Computed properties of Ca2Sc3Se6 (C2/m)

Ca2Sc3Se6 was built from Ca2Sc3S6 (C2/m; itself a constructed crystal) by replacing S by Se.

Our DFT code relaxed the cell in r2SCAN, with our DFT code's soft PAW datasets, plane waves to 500 eV, Gaussian smearing of 0.1 eV. A copy was also relaxed with the hybrid HSE06 (our DFT code), PBEsol (our DFT code) and the machine-learned potential MACE-MPA-0.

Computing times, on virtual CPUs of a shared AMD EPYC server
Method | k-points | One run
r2SCAN (our DFT code) | 6×6×5 | 1.7 min on 1 CPU
PBEsol (our DFT code) | 6×6×5 | 53 s on 1 CPU
v2-sregTM (VASP) | 6×6×5 | not given
r2SCAN+D3(BJ)-ATM (our DFT code) | 6×6×5 | 63 s on 1 CPU
HSE06 (our DFT code) | 6×6×5 | 74 s on 8 CPUs
HISS (our DFT code) | 6×6×5 | 90 s on 8 CPUs
MACE-MPA-0 | n/a | under 1 s on 1 CPU
One run is the wall time to compute the 11-atom cell from scratch, at fixed geometry with those k-points, plus any analysis of its bands, orbitals and charges, which differs between methods.

HSE06 tends to make a metal's bands too wide and its moments too large, so a GGA is often nearer to measurement. The density of states is a broadened average over interpolated bands, and can be 20% or more from the value at the Fermi level itself.

Monoclinic, C2/m (No. 12), with a = 6.786 Å, b = 11.751 Å, c = 7.101 Å, β = 108.6°
Se 4i (0.258, 0, 0.272), 8j (0.257, 0.3335, 0.271)
Ca 4g (0, 0.1667, 0)
Sc 2c (0, 0, 1/2), 4h (0, 1/3, 1/2)

Property | r2SCAN | HSE06 | PBEsol | MACE-MPA-0
Formation energy (eV/atom) | −2.095 | −2.026 | −1.853 | −1.833
Volume per atom (Å³) | 24.40 | 24.33 | 23.48 | 24.81
Bulk modulus (GPa) | 56 | n/a | 56 | 46
Density of states within 0.4 eV of E_F (states/eV per atom) | 0.36 | 0.28 | 0.32 | n/a
Shear modulus (GPa) | 38 | n/a | 37 | 33
Debye temperature from elasticity (K) | 339 | n/a | 332 | 315
Highest phonon at Γ (cm⁻¹) | n/a | n/a | 285 | 237

It has no band gap in r2SCAN, and the states at the Fermi level are mainly Sc d. It has none in HSE06 or HISS either.

At 0 K, PBEsol finds no imaginary vibration at the zone centre.